Relaxed structures: Hg2SiS4

In Hg2SiS4, every Hg atom was replaced by Mg or Cd. Each began in the structure of Hg2SiS4, and the atoms and the lattice relaxed within its symmetry.

Hg2SiS4 (I-42m), relaxed in r2SCAN (our DFT code):
{"group": "I-42m", "cell": {"a": 5.918, "c": 9.926}, "sites": [["Hg", "4d", 0, 0.5, 0.25], ["S", "8i", 0.2239, 0.2239, 0.8974], ["Si", "2a", 0, 0, 0]]}

Hg2SiS4 (I-42m), relaxed in LDA (Quantum ESPRESSO):
{"group": "I-42m", "cell": {"a": 5.733, "c": 9.831}, "sites": [["Hg", "4d", 0, 0.5, 0.25], ["S", "8i", 0.2331, 0.2331, 0.9007], ["Si", "2a", 0, 0, 0]]}

Hg2SiS4 (I-42m), relaxed in OFR2 (VASP):
{"group": "I-42m", "cell": {"a": 5.842, "c": 9.945}, "sites": [["Hg", "4d", 0, 0.5, 0.25], ["S", "8i", 0.2289, 0.2289, 0.9002], ["Si", "2a", 0, 0, 0]]}

Hg2SiS4 (I-42m), relaxed in r2SCAN+SOC (our DFT code):
{"group": "I-42m", "cell": {"a": 5.892, "c": 9.925}, "sites": [["Hg", "4d", 0, 0.5, 0.25], ["S", "8i", 0.2248, 0.2248, 0.8971], ["Si", "2a", 0, 0, 0]]}

Mg2SiS4 (I-42m), relaxed in r2SCAN (our DFT code):
{"group": "I-42m", "cell": {"a": 5.916, "c": 9.369}, "sites": [["Mg", "4d", 0, 0.5, 0.25], ["S", "8i", 0.2192, 0.2192, 0.885], ["Si", "2a", 0, 0, 0]]}

Mg2SiS4 (I-42m), relaxed in PBEsol (our DFT code):
{"group": "I-42m", "cell": {"a": 5.921, "c": 9.184}, "sites": [["Mg", "4d", 0, 0.5, 0.25], ["S", "8i", 0.2223, 0.2223, 0.8872], ["Si", "2a", 0, 0, 0]]}

Mg2SiS4 (I-42m), relaxed in LDA (Quantum ESPRESSO):
{"group": "I-42m", "cell": {"a": 5.844, "c": 9.08}, "sites": [["Mg", "4d", 0, 0.5, 0.25], ["S", "8i", 0.2251, 0.2251, 0.8882], ["Si", "2a", 0, 0, 0]]}

Mg2SiS4 (I-42m), relaxed in OFR2 (VASP):
{"group": "I-42m", "cell": {"a": 5.854, "c": 9.292}, "sites": [["Mg", "4d", 0, 0.5, 0.25], ["S", "8i", 0.2237, 0.2237, 0.887], ["Si", "2a", 0, 0, 0]]}

Mg2SiS4 (I-42m), relaxed in r2SCAN+SOC (our DFT code):
{"group": "I-42m", "cell": {"a": 5.916, "c": 9.369}, "sites": [["Mg", "4d", 0, 0.5, 0.25], ["S", "8i", 0.2193, 0.2193, 0.885], ["Si", "2a", 0, 0, 0]]}

Mg2SiS4 (I-42m), relaxed in HSE06 (our DFT code):
{"group": "I-42m", "cell": {"a": 5.92, "c": 9.388}, "sites": [["Mg", "4d", 0, 0.5, 0.25], ["S", "8i", 0.2183, 0.2183, 0.8848], ["Si", "2a", 0, 0, 0]]}

Cd2SiS4 (I-42m), relaxed in r2SCAN (our DFT code):
{"group": "I-42m", "cell": {"a": 5.978, "c": 9.706}, "sites": [["Cd", "4d", 0, 0.5, 0.25], ["S", "8i", 0.2203, 0.2203, 0.8936], ["Si", "2a", 0, 0, 0]]}

Cd2SiS4 (I-42m), relaxed in PBEsol (our DFT code):
{"group": "I-42m", "cell": {"a": 5.877, "c": 9.702}, "sites": [["Cd", "4d", 0, 0.5, 0.25], ["S", "8i", 0.226, 0.226, 0.8956], ["Si", "2a", 0, 0, 0]]}

Cd2SiS4 (I-42m), relaxed in LDA (Quantum ESPRESSO):
{"group": "I-42m", "cell": {"a": 5.78, "c": 9.638}, "sites": [["Cd", "4d", 0, 0.5, 0.25], ["S", "8i", 0.2298, 0.2298, 0.8973], ["Si", "2a", 0, 0, 0]]}

Cd2SiS4 (I-42m), relaxed in OFR2 (VASP):
{"group": "I-42m", "cell": {"a": 5.89, "c": 9.696}, "sites": [["Cd", "4d", 0, 0.5, 0.25], ["S", "8i", 0.2259, 0.2259, 0.8965], ["Si", "2a", 0, 0, 0]]}

Cd2SiS4 (I-42m), relaxed in r2SCAN+SOC (our DFT code):
{"group": "I-42m", "cell": {"a": 5.975, "c": 9.708}, "sites": [["Cd", "4d", 0, 0.5, 0.25], ["S", "8i", 0.2204, 0.2204, 0.8935], ["Si", "2a", 0, 0, 0]]}

Cd2SiS4 (I-42m), relaxed in HSE06 (our DFT code):
{"group": "I-42m", "cell": {"a": 5.988, "c": 9.77}, "sites": [["Cd", "4d", 0, 0.5, 0.25], ["S", "8i", 0.2184, 0.2184, 0.8925], ["Si", "2a", 0, 0, 0]]}

Cd2SiS4 (I-42m), held on the lattice of Hg2SiS4, relaxed in r2SCAN (our DFT code):
{"group": "I-42m", "cell": {"a": 5.919, "c": 9.926}, "sites": [["Cd", "4d", 0, 0.5, 0.25], ["S", "8i", 0.2213, 0.2213, 0.8939], ["Si", "2a", 0, 0, 0]]}

Cd2SiS4 (I-42m), held on the lattice of Hg2SiS4, relaxed in PBEsol (our DFT code):
{"group": "I-42m", "cell": {"a": 5.829, "c": 9.894}, "sites": [["Cd", "4d", 0, 0.5, 0.25], ["S", "8i", 0.2267, 0.2267, 0.8956], ["Si", "2a", 0, 0, 0]]}

Cd2SiS4 (I-42m), held on the lattice of Hg2SiS4, relaxed in LDA (Quantum ESPRESSO):
{"group": "I-42m", "cell": {"a": 5.733, "c": 9.829}, "sites": [["Cd", "4d", 0, 0.5, 0.25], ["S", "8i", 0.2305, 0.2305, 0.8972], ["Si", "2a", 0, 0, 0]]}

Cd2SiS4 (I-42m), held on the lattice of Hg2SiS4, relaxed in OFR2 (VASP):
{"group": "I-42m", "cell": {"a": 5.842, "c": 9.945}, "sites": [["Cd", "4d", 0, 0.5, 0.25], ["S", "8i", 0.2262, 0.2262, 0.8963], ["Si", "2a", 0, 0, 0]]}

Cd2SiS4 (I-42m), held on the lattice of Hg2SiS4, relaxed in r2SCAN+SOC (our DFT code):
{"group": "I-42m", "cell": {"a": 5.891, "c": 9.926}, "sites": [["Cd", "4d", 0, 0.5, 0.25], ["S", "8i", 0.2226, 0.2226, 0.8945], ["Si", "2a", 0, 0, 0]]}

Cd2SiS4 (I-42m), held on the lattice of Hg2SiS4, relaxed in HSE06 (our DFT code):
{"group": "I-42m", "cell": {"a": 5.935, "c": 9.938}, "sites": [["Cd", "4d", 0, 0.5, 0.25], ["S", "8i", 0.2196, 0.2196, 0.893], ["Si", "2a", 0, 0, 0]]}
